Relaxed structures: Fd-3m Si(100) on I4/mcm Ba3TiS5(001)

5 cells of Si(100) on 1 of Ba3TiS5(001), with [01-3] along [100]; the film is strained by −1.9% and −1.9% in the plane and +1.7% along its normal. The learned potential PET-MAD placed the film on the substrate, for up to three pairs of terminations. DFT then relaxed up to 6 Å on each side of the interface, with the rest of the substrate held and the rest of the film rigid, and the same atoms of each slab alone.

The interface (Ba18H10S30Si85Ti6), relaxed in r2SCAN+rVV10:
149
Lattice="8.4275 0 0 0 8.4275 0 0 0 60.48" pbc="T T F"
S 3.976 4.101 6.877
Ba 3.47 6.873 7.153
Ba 1.348 3.05 7.265
S 2.66 0.915 9.017
S 1.265 5.568 9.058
S 7.304 2.8 9.204
S 5.559 7.115 9.268
Ti 0.041 4.239 10.445
Ba 4.325 4.189 10.468
Ti 4.16 8.4 10.451
Ba 8.389 0.002 10.757
S 5.363 1.309 11.81
S 1.359 3.022 11.811
S 7.19 5.414 11.88
S 2.994 7.146 11.891
S 0 0 13.945
Ba 2.854 1.36 13.945
Ba 7.067 2.854 13.945
S 4.214 4.214 13.945
Ba 1.36 5.574 13.945
Ba 5.574 7.067 13.945
S 5.47 1.257 16.053
S 1.257 2.957 16.053
S 7.171 5.47 16.053
S 2.957 7.171 16.053
Ba 0 0 17.412
Ti 4.214 0 17.412
Ti 0 4.214 17.412
Ba 4.214 4.214 17.412
S 2.957 1.257 18.771
S 7.171 2.957 18.771
S 1.257 5.47 18.771
S 5.47 7.171 18.771
S 0 0 20.879
Ba 5.574 1.36 20.879
Ba 1.36 2.854 20.879
S 4.214 4.214 20.879
Ba 7.067 5.574 20.879
Ba 2.854 7.067 20.879
S 2.958 1.202 22.981
S 7.202 3.018 22.994
S 1.27 5.489 22.955
S 5.428 7.151 22.972
Ba 8.409 0.017 24.109
Ba 4.213 4.181 24.132
Ti 0.037 4.279 24.414
Ti 4.208 8.395 24.397
S 5.555 1.292 25.59
S 1.435 3.07 25.677
S 7.317 5.702 25.726
S 2.968 7.129 25.827
Ba 1.164 5.329 27.788
Ba 4.448 0.129 28.137
S 3.571 3.537 28.981
Si 4.486 5.474 29.888
Si 1.631 8.146 29.976
Si 7.7 3.54 30.084
Si 2.714 2.053 30.433
Si 6.747 1.533 30.723
Si 2.926 6.591 31.337
Si 6.183 4.8 31.394
Si 8.166 8.279 31.406
Si 1.065 3.175 31.599
Si 4.605 1.503 31.667
Si 7.141 6.542 32.706
Si 2.005 4.96 32.797
Si 3.828 8.113 32.89
Si 0.379 1.481 33.013
Si 5.399 3.275 32.98
Si 0.337 5.728 34.219
Si 5.521 7.348 34.242
Si 2.128 0.601 34.267
Si 7.086 2.35 34.304
Si 3.651 4.076 34.256
Si 6.274 0.649 35.636
Si 2.903 2.334 35.636
Si 7.96 4.02 35.636
Si 4.589 5.705 35.636
Si 1.218 7.391 35.636
Si 4.589 1.492 37.016
Si 1.218 3.177 37.016
Si 6.274 4.862 37.016
Si 2.903 6.548 37.016
Si 7.96 8.233 37.016
Si 0.375 1.492 38.397
Si 5.431 3.177 38.397
Si 2.061 4.862 38.397
Si 7.117 6.548 38.397
Si 3.746 8.233 38.397
Si 2.061 0.649 39.777
Si 7.117 2.334 39.777
Si 3.746 4.02 39.777
Si 0.375 5.705 39.777
Si 5.431 7.391 39.777
Si 6.274 0.649 41.158
Si 2.903 2.334 41.158
Si 7.96 4.02 41.158
Si 4.589 5.705 41.158
Si 1.218 7.391 41.158
Si 4.589 1.492 42.538
Si 1.218 3.177 42.538
Si 6.274 4.862 42.538
Si 2.903 6.548 42.538
Si 7.96 8.233 42.538
Si 0.375 1.492 43.919
Si 5.431 3.177 43.919
Si 2.061 4.862 43.919
Si 7.117 6.548 43.919
Si 3.746 8.233 43.919
Si 2.061 0.649 45.299
Si 7.117 2.334 45.299
Si 3.746 4.02 45.299
Si 0.375 5.705 45.299
Si 5.431 7.391 45.299
Si 6.274 0.649 46.679
Si 2.903 2.334 46.679
Si 7.96 4.02 46.679
Si 4.589 5.705 46.679
Si 1.218 7.391 46.679
Si 4.591 1.494 48.056
Si 1.22 3.18 48.056
Si 6.276 4.865 48.056
Si 2.905 6.551 48.056
Si 7.962 8.236 48.056
Si 0.357 1.504 49.433
Si 5.413 3.19 49.433
Si 2.042 4.875 49.433
Si 7.099 6.561 49.433
Si 3.728 8.246 49.433
Si 2.04 0.664 50.81
Si 7.096 2.349 50.81
Si 3.725 4.035 50.81
Si 0.354 5.72 50.81
Si 5.411 7.406 50.81
Si 6.552 0.516 52.123
Si 3.181 2.201 52.123
Si 8.238 3.887 52.123
Si 4.867 5.572 52.123
Si 1.496 7.258 52.123
H 4.495 1.538 52.322
H 1.125 3.224 52.322
H 6.181 4.909 52.322
H 2.81 6.595 52.322
H 7.866 8.28 52.322
H 6.081 0.757 53.51
H 2.71 2.442 53.51
H 7.766 4.128 53.51
H 4.395 5.813 53.51
H 1.024 7.499 53.51

The strained slab of Fd-3m Si(100) alone (H10Si85), relaxed in r2SCAN+rVV10:
95
Lattice="8.4275 0 0 0 8.4275 0 0 0 38.4" pbc="T T F"
Si 6.507 1.185 7.511
Si 4.246 5.067 7.533
Si 2.723 1.895 7.609
Si 7.499 3.157 8.223
Si 1.71 8.303 8.171
Si 4.635 1.506 8.944
Si 6.141 4.914 8.924
Si 3.094 6.581 8.931
Si 7.941 8.404 8.94
Si 1.266 3.1 8.989
Si 2.064 4.905 10.274
Si 7.158 6.588 10.25
Si 5.358 3.196 10.383
Si 3.905 8.244 10.386
Si 0.414 1.508 10.493
Si 3.717 4.097 11.746
Si 0.393 5.753 11.69
Si 2.17 0.657 11.757
Si 7.102 2.386 11.763
Si 5.544 7.388 11.762
Si 6.312 0.686 13.122
Si 2.941 2.372 13.122
Si 7.997 4.057 13.122
Si 4.626 5.743 13.122
Si 1.255 7.428 13.122
Si 4.626 1.529 14.502
Si 1.255 3.214 14.502
Si 6.312 4.9 14.502
Si 2.941 6.585 14.502
Si 7.997 8.271 14.502
Si 0.413 1.529 15.883
Si 5.469 3.214 15.883
Si 2.098 4.9 15.883
Si 7.154 6.585 15.883
Si 3.784 8.271 15.883
Si 2.098 0.686 17.263
Si 7.154 2.372 17.263
Si 3.784 4.057 17.263
Si 0.413 5.743 17.263
Si 5.469 7.428 17.263
Si 6.312 0.686 18.644
Si 2.941 2.372 18.644
Si 7.997 4.057 18.644
Si 4.626 5.743 18.644
Si 1.255 7.428 18.644
Si 4.626 1.529 20.024
Si 1.255 3.214 20.024
Si 6.312 4.9 20.024
Si 2.941 6.585 20.024
Si 7.997 8.271 20.024
Si 0.413 1.529 21.405
Si 5.469 3.214 21.405
Si 2.098 4.9 21.405
Si 7.154 6.585 21.405
Si 3.784 8.271 21.405
Si 2.098 0.686 22.785
Si 7.154 2.372 22.785
Si 3.784 4.057 22.785
Si 0.413 5.743 22.785
Si 5.469 7.428 22.785
Si 6.312 0.686 24.166
Si 2.941 2.372 24.166
Si 7.997 4.057 24.166
Si 4.626 5.743 24.166
Si 1.255 7.428 24.166
Si 4.628 1.532 25.542
Si 1.257 3.217 25.542
Si 6.314 4.903 25.542
Si 2.943 6.588 25.542
Si 7.999 8.274 25.542
Si 0.395 1.542 26.919
Si 5.451 3.227 26.919
Si 2.08 4.913 26.919
Si 7.136 6.598 26.919
Si 3.765 8.284 26.919
Si 2.077 0.701 28.296
Si 7.134 2.387 28.296
Si 3.763 4.072 28.296
Si 0.392 5.758 28.296
Si 5.448 7.443 28.296
Si 6.59 0.553 29.609
Si 3.219 2.239 29.609
Si 8.275 3.924 29.609
Si 4.904 5.61 29.609
Si 1.533 7.295 29.609
H 4.533 1.576 29.807
H 1.162 3.261 29.807
H 6.218 4.947 29.807
H 2.848 6.632 29.807
H 7.904 8.318 29.807
H 6.118 0.794 30.996
H 2.747 2.479 30.996
H 7.804 4.165 30.996
H 4.433 5.851 30.996
H 1.062 7.536 30.996
